Relaxed structures: P63/mcm Sc5Ge3(0001) on Fm-3m Cu(100)

2 cells of Sc5Ge3(0001) on 17 of Cu(100), with [11-20] along [01-2]; the film is strained by +2.9% and −3.2% in the plane and +0.1% along its normal. The learned potential PET-MAD placed the film on the substrate, for up to three pairs of terminations. DFT then relaxed up to 6 Å on each side of the interface, with the rest of the substrate held and the rest of the film rigid, and the same atoms of each slab alone.

The interface (119 Cu, 24 Ge and 40 Sc atoms), relaxed in r2SCAN+rVV10:
183
Lattice="2.5239 7.5718 0 -12.6197 5.0479 0 0 0 38.4" pbc="T T F"
Cu -5.048 2.523 7.694
Cu -2.524 2.523 7.694
Cu 0 2.523 7.694
Cu -10.096 5.047 7.694
Cu -7.572 5.047 7.694
Cu -5.048 5.047 7.694
Cu -2.524 5.047 7.694
Cu 0 5.047 7.694
Cu -10.096 7.571 7.694
Cu -7.572 7.571 7.694
Cu -5.048 7.57 7.694
Cu -2.524 7.571 7.694
Cu 0 7.57 7.694
Cu 2.524 7.571 7.694
Cu -10.096 10.095 7.694
Cu -7.572 10.095 7.694
Cu -5.048 10.094 7.694
Cu -1.263 1.261 9.412
Cu -8.834 3.784 9.412
Cu -6.311 3.784 9.412
Cu -3.787 3.784 9.412
Cu -1.263 3.784 9.412
Cu 1.261 3.784 9.412
Cu -11.358 6.308 9.412
Cu -8.834 6.308 9.412
Cu -6.311 6.308 9.412
Cu -3.787 6.308 9.412
Cu -1.263 6.308 9.412
Cu 1.261 6.308 9.412
Cu -8.834 8.832 9.412
Cu -6.311 8.832 9.412
Cu -3.787 8.832 9.412
Cu -1.263 8.832 9.412
Cu -8.834 11.356 9.412
Cu 0.001 0.001 11.19
Cu -5.047 2.525 11.19
Cu -2.523 2.525 11.19
Cu 0.001 2.525 11.19
Cu -10.095 5.049 11.19
Cu -7.571 5.049 11.19
Cu -5.047 5.049 11.19
Cu -2.523 5.049 11.19
Cu 0.001 5.049 11.19
Cu -10.095 7.573 11.19
Cu -7.571 7.573 11.19
Cu -5.047 7.573 11.19
Cu -2.523 7.573 11.19
Cu 0.001 7.573 11.19
Cu -10.095 10.097 11.19
Cu -7.571 10.097 11.19
Cu -5.047 10.097 11.19
Cu -1.262 1.262 12.943
Cu -8.834 3.786 12.943
Cu -6.31 3.786 12.943
Cu -3.786 3.786 12.943
Cu -1.262 3.786 12.943
Cu 1.262 3.786 12.943
Cu -11.358 6.31 12.943
Cu -8.834 6.31 12.943
Cu -6.31 6.31 12.943
Cu -3.786 6.31 12.943
Cu -1.262 6.31 12.943
Cu 1.262 6.31 12.943
Cu -8.834 8.834 12.943
Cu -6.31 8.834 12.943
Cu -3.786 8.834 12.943
Cu -1.262 8.834 12.943
Cu -8.834 11.358 12.943
Cu 0.006 0.026 14.735
Cu -5.051 2.503 14.714
Cu -2.504 2.527 14.714
Cu 0.006 2.539 14.729
Cu -10.109 5.039 14.744
Cu -7.593 5.032 14.713
Cu -5.039 5.032 14.736
Cu -2.51 5.06 14.703
Cu 0.01 5.065 14.717
Cu -5.05 7.547 14.721
Cu -2.53 7.548 14.72
Cu -10.091 7.576 14.733
Cu -7.575 7.582 14.723
Cu 0.004 7.584 14.707
Cu -10.081 10.117 14.722
Cu -5.084 10.065 14.719
Cu -7.573 10.102 14.769
Cu -6.391 3.713 16.439
Cu -3.713 3.756 16.455
Cu -1.207 3.839 16.504
Cu -8.813 6.299 16.485
Cu -6.329 6.292 16.464
Cu -11.389 6.356 16.526
Cu -1.267 6.359 16.528
Cu 1.258 6.381 16.463
Cu -8.839 8.832 16.528
Cu -3.824 8.76 16.483
Cu -1.237 8.787 16.463
Cu -11.344 8.857 16.51
Cu -1.288 1.356 16.572
Cu -8.823 3.762 16.604
Cu -3.751 6.243 16.558
Cu -6.305 8.828 16.574
Cu -8.862 11.373 16.569
Cu -5.006 2.427 18.045
Cu -5.155 4.804 18.127
Cu -10.071 5.068 18.238
Cu -5.079 7.386 18.239
Cu -0.141 0.1 18.277
Cu -2.372 4.995 18.294
Cu 0.042 5.438 18.345
Cu -9.961 7.465 18.331
Cu -10.188 10.006 18.279
Cu -7.656 10.067 18.345
Cu -2.593 2.575 18.398
Cu -7.564 5.212 18.371
Cu -7.538 7.651 18.387
Cu -2.581 7.6 18.451
Cu -0.104 7.792 18.477
Sc 0.044 2.902 18.756
Sc -4.997 10.012 18.893
Cu -3.975 5.826 19.79
Cu -8.937 11.495 19.802
Ge -6.173 4.504 20.466
Ge 1.366 5.726 20.489
Sc -4.368 2.278 20.611
Ge -2.096 3.723 20.623
Ge -11.211 6.424 20.591
Sc -1.313 6.422 20.705
Sc -9.409 8.59 20.679
Sc -1.379 0.972 20.813
Sc -8.838 5.162 20.77
Sc -6.368 7.306 20.783
Ge -3.681 7.935 20.774
Ge -7.145 10.021 20.828
Sc 0.246 3.642 22.043
Sc -4.758 10.075 22.114
Sc -4.042 5.236 22.196
Sc -9.105 11.626 22.25
Ge -0.161 1.213 23.593
Sc -2.509 2.545 23.614
Ge -9.185 4.042 23.61
Ge -1.614 5.289 23.576
Sc -10.001 6.705 23.624
Ge -5.19 7.529 23.577
Sc -2.423 7.97 23.603
Sc -7.556 8.856 23.608
Ge -10.178 9.455 23.613
Ge -5.113 3.159 23.665
Sc -6.953 5.496 23.691
Sc 0.615 6.719 23.681
Sc 0.218 3.646 25.105
Sc -3.992 5.33 25.104
Sc -4.83 9.956 25.105
Sc -9.04 11.64 25.104
Sc -1.348 1.011 26.533
Sc -4.395 2.254 26.512
Sc -8.836 5.174 26.508
Sc -1.264 6.436 26.508
Ge -11.186 6.538 26.549
Sc -6.396 7.321 26.533
Ge -3.614 7.799 26.549
Sc -9.443 8.564 26.512
Ge -2.13 3.657 26.57
Ge -6.248 4.541 26.55
Ge 1.323 5.803 26.55
Ge -7.178 9.966 26.57
Sc -3.995 5.325 27.956
Sc -9.043 11.635 27.956
Sc 0.232 3.672 28.184
Sc -4.816 9.982 28.184
Sc -2.463 2.603 29.308
Sc -6.963 5.422 29.27
Sc 0.609 6.684 29.27
Sc -10.056 6.755 29.268
Sc -2.485 8.017 29.268
Sc -7.511 8.913 29.308
Ge -0.156 1.112 29.511
Ge -5.051 3.224 29.543
Ge -9.268 4.114 29.501
Ge -1.697 5.376 29.501
Ge -5.204 7.422 29.511
Ge -10.099 9.533 29.543
Sc -4.01 5.357 30.84
Sc -9.058 11.667 30.84

The strained slab of P63/mcm Sc5Ge3(0001) alone (24 Ge and 40 Sc atoms), relaxed in r2SCAN+rVV10:
64
Lattice="2.5239 7.5718 0 -12.6197 5.0479 0 0 0 25.6" pbc="T T F"
Sc 0.24 3.606 7.034
Sc -4.808 9.916 7.034
Ge -2.102 3.592 8.339
Ge -6.268 4.496 8.283
Ge 1.304 5.758 8.283
Ge -11.168 6.564 8.317
Ge -3.597 7.825 8.317
Ge -7.15 9.902 8.339
Sc -1.268 0.965 8.628
Sc -4.42 2.311 8.617
Sc -8.875 5.068 8.578
Sc -1.304 6.33 8.578
Sc -6.316 7.275 8.628
Sc -9.467 8.62 8.617
Sc -3.998 5.303 9.722
Sc -9.046 11.612 9.722
Sc 0.221 3.629 9.92
Sc -4.827 9.938 9.92
Ge -0.146 1.166 11.327
Ge -5.088 3.157 11.33
Ge -9.202 4.034 11.308
Ge -1.63 5.296 11.308
Sc -9.994 6.69 11.342
Ge -5.194 7.476 11.327
Sc -2.422 7.952 11.342
Ge -10.136 9.467 11.33
Sc -2.49 2.534 11.372
Sc -6.927 5.43 11.357
Sc 0.645 6.692 11.357
Sc -7.538 8.844 11.372
Sc 0.228 3.628 12.81
Sc -3.983 5.312 12.809
Sc -4.82 9.938 12.81
Sc -9.031 11.622 12.809
Sc -1.338 0.993 14.237
Sc -4.386 2.236 14.217
Sc -8.826 5.156 14.212
Sc -1.254 6.418 14.212
Sc -6.386 7.303 14.237
Sc -9.434 8.546 14.217
Ge -2.121 3.639 14.275
Ge -6.239 4.523 14.255
Ge 1.333 5.785 14.255
Ge -11.176 6.52 14.254
Ge -3.604 7.782 14.254
Ge -7.169 9.949 14.275
Sc -3.986 5.307 15.661
Sc -9.033 11.617 15.661
Sc 0.241 3.654 15.888
Sc -4.806 9.964 15.888
Sc -2.454 2.585 17.013
Sc -6.954 5.404 16.975
Sc -10.047 6.737 16.973
Sc 0.618 6.666 16.975
Sc -2.475 7.999 16.973
Sc -7.502 8.895 17.013
Ge -0.147 1.094 17.216
Ge -5.042 3.206 17.247
Ge -9.259 4.097 17.206
Ge -1.687 5.359 17.206
Ge -5.195 7.404 17.216
Ge -10.09 9.516 17.247
Sc -4.001 5.34 18.545
Sc -9.049 11.649 18.545

The interface (119 Cu, 24 Ge and 40 Sc atoms), relaxed in r2SCAN+rVV10:
183
Lattice="2.5239 7.5718 0 -12.6197 5.0479 0 0 0 35.84" pbc="T T F"
Cu -5.048 2.523 6.883
Cu -2.524 2.523 6.883
Cu 0 2.523 6.883
Cu -10.096 5.047 6.883
Cu -7.572 5.047 6.883
Cu -5.048 5.047 6.883
Cu -2.524 5.047 6.883
Cu 0 5.047 6.883
Cu -10.096 7.571 6.883
Cu -7.572 7.571 6.883
Cu -5.048 7.57 6.883
Cu -2.524 7.571 6.883
Cu 0 7.57 6.883
Cu 2.524 7.571 6.883
Cu -10.096 10.095 6.883
Cu -7.572 10.095 6.883
Cu -5.048 10.094 6.883
Cu -1.263 1.261 8.601
Cu -8.834 3.784 8.601
Cu -6.311 3.784 8.601
Cu -3.787 3.784 8.601
Cu -1.263 3.784 8.601
Cu 1.261 3.784 8.601
Cu -11.358 6.308 8.601
Cu -8.834 6.308 8.601
Cu -6.311 6.308 8.601
Cu -3.787 6.308 8.601
Cu -1.263 6.308 8.601
Cu 1.261 6.308 8.601
Cu -8.834 8.832 8.601
Cu -6.311 8.832 8.601
Cu -3.787 8.832 8.601
Cu -1.263 8.832 8.601
Cu -8.834 11.356 8.601
Cu 0.001 0.001 10.379
Cu -5.047 2.525 10.379
Cu -2.523 2.525 10.379
Cu 0.001 2.525 10.379
Cu -10.095 5.049 10.379
Cu -7.571 5.049 10.379
Cu -5.047 5.049 10.379
Cu -2.523 5.049 10.379
Cu 0.001 5.049 10.379
Cu -10.095 7.573 10.379
Cu -7.571 7.573 10.379
Cu -5.047 7.573 10.379
Cu -2.523 7.573 10.379
Cu 0.001 7.573 10.379
Cu -10.095 10.097 10.379
Cu -7.571 10.097 10.379
Cu -5.047 10.097 10.379
Cu -1.262 1.262 12.133
Cu -8.834 3.786 12.133
Cu -6.31 3.786 12.133
Cu -3.786 3.786 12.133
Cu -1.262 3.786 12.133
Cu 1.262 3.786 12.133
Cu -11.358 6.31 12.133
Cu -8.834 6.31 12.133
Cu -6.31 6.31 12.133
Cu -3.786 6.31 12.133
Cu -1.262 6.31 12.133
Cu 1.262 6.31 12.133
Cu -8.834 8.834 12.133
Cu -6.31 8.834 12.133
Cu -3.786 8.834 12.133
Cu -1.262 8.834 12.133
Cu -8.834 11.358 12.133
Cu -12.586 5.106 13.845
Cu -5.08 2.543 13.909
Cu -0.004 2.53 13.851
Cu -2.539 2.552 13.922
Cu -10.035 5.038 13.884
Cu -7.567 5.016 13.946
Cu -5.073 5.08 13.926
Cu -2.574 5.084 13.942
Cu -0.058 5.102 13.914
Cu -10.037 7.498 13.931
Cu -7.541 7.505 13.94
Cu -5.061 7.584 13.939
Cu -2.571 7.574 13.924
Cu -0.041 7.624 13.905
Cu -7.505 9.993 13.935
Cu -10.071 10.059 13.864
Cu -5.038 10.082 13.953
Cu -11.357 8.788 15.44
Cu -8.771 11.354 15.415
Cu 1.306 6.458 15.521
Cu -1.128 1.329 15.642
Cu -3.881 3.821 15.696
Cu -1.302 3.833 15.681
Cu -1.327 8.844 15.656
Cu -8.861 3.641 15.834
Cu -6.309 3.847 15.754
Cu -8.854 6.117 15.804
Cu -11.306 6.278 15.827
Cu -6.334 6.272 15.794
Cu -3.919 6.376 15.823
Cu -1.413 6.388 15.778
Cu -8.686 8.61 15.789
Cu -3.751 8.855 15.767
Cu -6.234 8.766 15.86
Cu -10.013 10.125 16.931
Cu 0.133 5.128 17.088
Cu -2.49 2.457 17.22
Cu 0.133 7.687 17.34
Cu -2.88 5.008 17.533
Cu -7.567 7.191 17.604
Cu -4.626 10.18 17.56
Cu -8.402 11.887 17.621
Cu -2.664 7.714 17.705
Cu -11.484 8.154 17.681
Cu -4.745 2.558 17.757
Cu -5.08 7.691 17.764
Cu -8.356 4.757 17.919
Cu -0.116 1.06 17.951
Cu -10.02 6.407 18.172
Sc -5.654 5.049 18.387
Cu -9.319 8.599 18.548
Sc -6.969 9.756 18.521
Cu -1.151 6.257 18.658
Sc -1.158 3.514 18.95
Sc 1.758 6.176 19.002
Ge -3.852 3.423 20.041
Sc -3.623 9.431 20.105
Ge -7.874 4.091 20.206
Ge -5.448 7.414 20.239
Sc -0.55 8.287 20.279
Sc -10.556 4.852 20.388
Sc -3.032 6.098 20.429
Sc -8.12 6.949 20.395
Ge -0.368 1.116 20.47
Sc -11.141 8.177 20.59
Ge -8.936 9.749 20.615
Ge -0.349 5.426 20.75
Sc -5.729 4.912 21.705
Sc -6.477 9.624 21.763
Sc -1.645 3.229 21.859
Sc 1.87 6.349 21.943
Ge -6.909 7.163 23.244
Sc -4.271 2.166 23.339
Ge -6.857 2.844 23.302
Ge 0.707 4.08 23.321
Ge -3.396 4.946 23.274
Sc -8.669 5.15 23.326
Sc -4.164 7.628 23.276
Sc -9.279 8.509 23.341
Ge -8.362 11.249 23.326
Ge -1.898 0.873 23.37
Sc -11.715 6.367 23.364
Sc -1.125 6.386 23.359
Sc -1.522 3.301 24.808
Sc -5.732 4.985 24.808
Sc 1.839 6.247 24.808
Sc -6.569 9.611 24.808
Ge -0.297 1.118 26.247
Sc -10.571 4.812 26.231
Sc -3 6.074 26.231
Sc -8.124 6.976 26.239
Ge -5.345 7.428 26.247
Sc -11.194 8.223 26.225
Sc -0.552 8.238 26.239
Sc -3.622 9.484 26.225
Ge -3.893 3.316 26.256
Ge -7.966 4.211 26.256
Ge -0.394 5.473 26.256
Ge -8.941 9.626 26.256
Sc -1.523 3.325 27.846
Sc -5.734 4.962 27.846
Sc 1.838 6.224 27.846
Sc -6.571 9.635 27.846
Ge -2.016 0.843 29.001
Sc -11.891 6.338 29.017
Ge -7.064 7.153 29.001
Sc -4.319 7.6 29.017
Sc -4.207 2.365 29.058
Ge -6.796 2.719 29.069
Ge 0.776 3.981 29.069
Sc -8.578 4.985 29.072
Ge -3.335 5.078 29.051
Sc -1.006 6.247 29.072
Sc -9.255 8.675 29.058
Ge -8.383 11.388 29.051

The strained slab of P63/mcm Sc5Ge3(0001) alone (24 Ge and 40 Sc atoms), relaxed in r2SCAN+rVV10:
64
Lattice="2.5239 7.5718 0 -12.6197 5.0479 0 0 0 24" pbc="T T F"
Sc -1.469 3.336 6.896
Sc -5.681 4.928 6.894
Sc 1.891 6.188 6.894
Sc -6.52 9.646 6.897
Ge -0.292 1.105 8.11
Ge -5.34 7.416 8.111
Ge -3.875 3.314 8.184
Ge -7.951 4.204 8.217
Ge -0.38 5.466 8.218
Ge -8.923 9.624 8.187
Sc -10.584 4.729 8.568
Sc -3.012 5.992 8.568
Sc -8.057 6.973 8.603
Sc -0.485 8.235 8.603
Sc -11.241 8.284 8.569
Sc -3.668 9.546 8.569
Sc -1.542 3.271 9.806
Sc -5.736 4.995 9.805
Sc 1.835 6.257 9.806
Sc -6.589 9.581 9.806
Ge -1.888 0.851 11.308
Ge -6.851 2.812 11.285
Ge 0.721 4.074 11.285
Ge -3.351 4.951 11.29
Sc -8.667 5.109 11.35
Sc -11.725 6.353 11.337
Sc -1.095 6.371 11.35
Ge -6.936 7.161 11.308
Sc -4.153 7.615 11.337
Ge -8.399 11.261 11.29
Sc -4.239 2.193 11.359
Sc -9.287 8.503 11.358
Sc -1.51 3.295 12.797
Sc -5.721 4.979 12.796
Sc 1.851 6.242 12.796
Sc -6.558 9.605 12.797
Ge -0.285 1.112 14.235
Ge -3.882 3.311 14.245
Ge -7.955 4.206 14.245
Sc -10.56 4.806 14.22
Ge -0.383 5.467 14.245
Sc -2.988 6.068 14.22
Sc -8.112 6.97 14.228
Ge -5.333 7.422 14.235
Sc -11.183 8.217 14.214
Sc -0.54 8.232 14.228
Sc -3.611 9.479 14.214
Ge -8.93 9.62 14.245
Sc -1.511 3.32 15.834
Sc -5.722 4.956 15.835
Sc 1.849 6.218 15.835
Sc -6.559 9.629 15.834
Ge -2.004 0.837 16.99
Sc -4.196 2.359 17.047
Ge -3.323 5.072 17.04
Sc -11.88 6.332 17.006
Ge -7.052 7.147 16.99
Sc -4.308 7.594 17.006
Sc -9.244 8.669 17.047
Ge -8.371 11.382 17.04
Ge -6.785 2.713 17.058
Ge 0.787 3.975 17.058
Sc -8.566 4.979 17.061
Sc -0.995 6.241 17.061

The interface (119 Cu, 24 Ge and 40 Sc atoms), relaxed in r2SCAN+rVV10:
183
Lattice="2.5239 7.5718 0 -12.6197 5.0479 0 0 0 35.84" pbc="T T F"
Cu -5.048 2.523 6.592
Cu -2.524 2.523 6.592
Cu 0 2.523 6.592
Cu -10.096 5.047 6.592
Cu -7.572 5.047 6.592
Cu -5.048 5.047 6.592
Cu -2.524 5.047 6.592
Cu 0 5.047 6.592
Cu -10.096 7.571 6.592
Cu -7.572 7.571 6.592
Cu -5.048 7.57 6.592
Cu -2.524 7.571 6.592
Cu 0 7.57 6.592
Cu 2.524 7.571 6.592
Cu -10.096 10.095 6.592
Cu -7.572 10.095 6.592
Cu -5.048 10.094 6.592
Cu -1.263 1.261 8.31
Cu -8.834 3.784 8.31
Cu -6.311 3.784 8.31
Cu -3.787 3.784 8.31
Cu -1.263 3.784 8.31
Cu 1.261 3.784 8.31
Cu -11.358 6.308 8.31
Cu -8.834 6.308 8.31
Cu -6.311 6.308 8.31
Cu -3.787 6.308 8.31
Cu -1.263 6.308 8.31
Cu 1.261 6.308 8.31
Cu -8.834 8.832 8.31
Cu -6.311 8.832 8.31
Cu -3.787 8.832 8.31
Cu -1.263 8.832 8.31
Cu -8.834 11.356 8.31
Cu 0.001 0.001 10.088
Cu -5.047 2.525 10.088
Cu -2.523 2.525 10.088
Cu 0.001 2.525 10.088
Cu -10.095 5.049 10.088
Cu -7.571 5.049 10.088
Cu -5.047 5.049 10.088
Cu -2.523 5.049 10.088
Cu 0.001 5.049 10.088
Cu -10.095 7.573 10.088
Cu -7.571 7.573 10.088
Cu -5.047 7.573 10.088
Cu -2.523 7.573 10.088
Cu 0.001 7.573 10.088
Cu -10.095 10.097 10.088
Cu -7.571 10.097 10.088
Cu -5.047 10.097 10.088
Cu -1.262 1.262 11.841
Cu -8.834 3.786 11.841
Cu -6.31 3.786 11.841
Cu -3.786 3.786 11.841
Cu -1.262 3.786 11.841
Cu 1.262 3.786 11.841
Cu -11.358 6.31 11.841
Cu -8.834 6.31 11.841
Cu -6.31 6.31 11.841
Cu -3.786 6.31 11.841
Cu -1.262 6.31 11.841
Cu 1.262 6.31 11.841
Cu -8.834 8.834 11.841
Cu -6.31 8.834 11.841
Cu -3.786 8.834 11.841
Cu -1.262 8.834 11.841
Cu -8.834 11.358 11.841
Cu -5.053 2.496 13.62
Cu -2.54 2.506 13.601
Cu 0.012 2.529 13.611
Cu -7.566 5.036 13.635
Cu -5.055 5.019 13.64
Cu -2.542 5.016 13.595
Cu 0.005 5.045 13.62
Cu -12.592 5.077 13.62
Cu -10.072 5.08 13.611
Cu -5.049 7.545 13.646
Cu -2.553 7.543 13.606
Cu -10.098 7.601 13.613
Cu -7.574 7.586 13.614
Cu -0.006 7.55 13.619
Cu -10.081 10.128 13.607
Cu -7.56 10.127 13.627
Cu -5.038 10.077 13.621
Cu -1.264 1.269 15.359
Cu -6.295 3.696 15.438
Cu -3.778 3.721 15.413
Cu -8.787 3.808 15.432
Cu -1.268 3.763 15.354
Cu -6.326 6.271 15.399
Cu -1.336 6.253 15.355
Cu 1.325 6.326 15.357
Cu -11.334 6.395 15.439
Cu -8.85 6.365 15.382
Cu -3.787 8.746 15.44
Cu -1.313 8.763 15.374
Cu -11.339 8.859 15.421
Cu -8.871 8.922 15.369
Cu -6.312 8.856 15.392
Cu -8.756 11.473 15.412
Cu -3.773 6.208 15.45
Cu -0.046 7.48 17.018
Cu -7.684 7.685 17.041
Cu -2.528 2.36 17.131
Cu 0.038 5.08 17.076
Cu -5.125 7.396 17.149
Cu -0.014 0.128 17.194
Cu -5.052 2.337 17.239
Cu -0.103 2.639 17.195
Cu -5.013 4.895 17.239
Cu -7.479 5.076 17.194
Cu -10.004 5.22 17.212
Cu -5.049 10.003 17.233
Cu -10.003 10.281 17.154
Cu -7.492 10.259 17.242
Cu -2.424 4.827 17.307
Cu -2.563 7.402 17.346
Cu -10.196 7.729 17.414
Ge -8.662 9.068 18.999
Ge -3.638 3.106 19.116
Ge -1.03 6.182 19.096
Ge -4.487 8.462 19.198
Ge 0.588 1.92 19.324
Ge -8.652 4.794 19.326
Sc -6.769 6.822 19.308
Sc 0.795 8.224 19.32
Sc -6.257 3.616 19.381
Sc 1.325 4.702 19.353
Sc -3.797 5.84 19.432
Sc -8.838 11.851 19.394
Sc -1.39 3.688 20.39
Sc -2.121 8.432 20.441
Sc -9.677 7.065 20.523
Sc -6.48 9.896 20.459
Ge -2.473 1.553 22.043
Ge 1.003 3.64 22.028
Ge -4.027 9.983 22.046
Sc 0.138 0.894 22.074
Sc -4.296 3.859 22.1
Ge -10.136 4.579 22.07
Sc -7.372 5.061 22.117
Ge -2.552 5.911 22.051
Sc 0.208 6.323 22.05
Sc -4.907 7.245 22.121
Ge -7.527 7.835 22.103
Sc -9.362 10.122 22.167
Sc -1.344 3.699 23.506
Sc -9.784 7.038 23.535
Sc -2.186 8.331 23.513
Sc -6.378 10.002 23.529
Sc -6.184 3.543 24.948
Sc 1.388 4.806 24.948
Sc -6.799 6.917 24.941
Sc 0.773 8.179 24.941
Ge 0.487 2.039 25.024
Ge -3.582 2.916 25.025
Ge -8.544 4.878 25.011
Sc -3.762 5.683 24.964
Ge -0.972 6.14 25.011
Ge -4.561 8.349 25.024
Ge -8.63 9.226 25.025
Sc -8.81 11.993 24.964
Sc -1.337 3.701 26.497
Sc -9.749 7.056 26.496
Sc -2.177 8.318 26.496
Sc -6.385 10.011 26.497
Sc -7.362 5.079 27.732
Sc 0.209 6.341 27.732
Sc 0.123 0.92 27.758
Sc -4.305 3.836 27.758
Sc -4.925 7.229 27.758
Sc -9.353 10.146 27.758
Ge -2.51 1.585 28.101
Ge 1.014 3.617 28.106
Ge -10.083 4.628 28.139
Ge -2.512 5.89 28.139
Ge -7.558 7.895 28.101
Ge -4.034 9.927 28.106
Sc -1.375 3.704 29.396
Sc -9.787 7.073 29.397
Sc -2.215 8.335 29.397
Sc -6.423 10.014 29.396

The strained slab of P63/mcm Sc5Ge3(0001) alone (24 Ge and 40 Sc atoms), relaxed in r2SCAN+rVV10:
64
Lattice="2.5239 7.5718 0 -12.6197 5.0479 0 0 0 24" pbc="T T F"
Ge 0.487 1.916 6.87
Ge -3.616 2.972 6.857
Sc -6.212 3.384 6.937
Sc 1.359 4.646 6.936
Sc -6.877 7.003 6.915
Ge -4.561 8.226 6.87
Sc 0.695 8.265 6.915
Ge -8.664 9.282 6.857
Ge -8.445 4.862 6.953
Sc -3.625 5.676 6.979
Ge -0.873 6.124 6.953
Sc -8.673 11.986 6.979
Sc -1.331 3.638 8.108
Sc -9.742 7.068 8.106
Sc -2.17 8.33 8.106
Sc -6.378 9.947 8.108
Sc 0.148 0.884 9.713
Ge -2.476 1.516 9.733
Ge 1.029 3.635 9.739
Sc -4.282 3.809 9.72
Ge -10.105 4.597 9.739
Sc -7.341 5.045 9.717
Ge -2.534 5.859 9.739
Sc 0.23 6.307 9.717
Sc -4.899 7.194 9.713
Ge -7.524 7.826 9.733
Ge -4.019 9.944 9.739
Sc -9.33 10.119 9.72
Sc -1.337 3.669 11.203
Sc -9.752 7.035 11.202
Sc -2.18 8.297 11.202
Sc -6.385 9.979 11.203
Sc -6.171 3.519 12.618
Sc 1.401 4.781 12.618
Sc -3.749 5.659 12.634
Sc -6.786 6.892 12.611
Sc 0.786 8.154 12.611
Sc -8.797 11.969 12.634
Ge 0.5 2.014 12.695
Ge -3.57 2.891 12.696
Ge -8.531 4.853 12.682
Ge -0.959 6.115 12.682
Ge -4.548 8.324 12.695
Ge -8.617 9.201 12.696
Sc -1.324 3.676 14.168
Sc -9.736 7.031 14.167
Sc -2.164 8.293 14.167
Sc -6.372 9.986 14.168
Sc 0.136 0.895 15.428
Sc -4.293 3.811 15.428
Sc -7.35 5.054 15.402
Sc 0.222 6.316 15.402
Sc -4.912 7.205 15.428
Sc -9.34 10.121 15.428
Ge -2.497 1.56 15.772
Ge 1.026 3.592 15.777
Ge -10.071 4.603 15.81
Ge -2.499 5.865 15.81
Ge -7.545 7.87 15.772
Ge -4.022 9.902 15.777
Sc -1.362 3.679 17.066
Sc -9.774 7.048 17.067
Sc -2.202 8.31 17.067
Sc -6.41 9.989 17.066
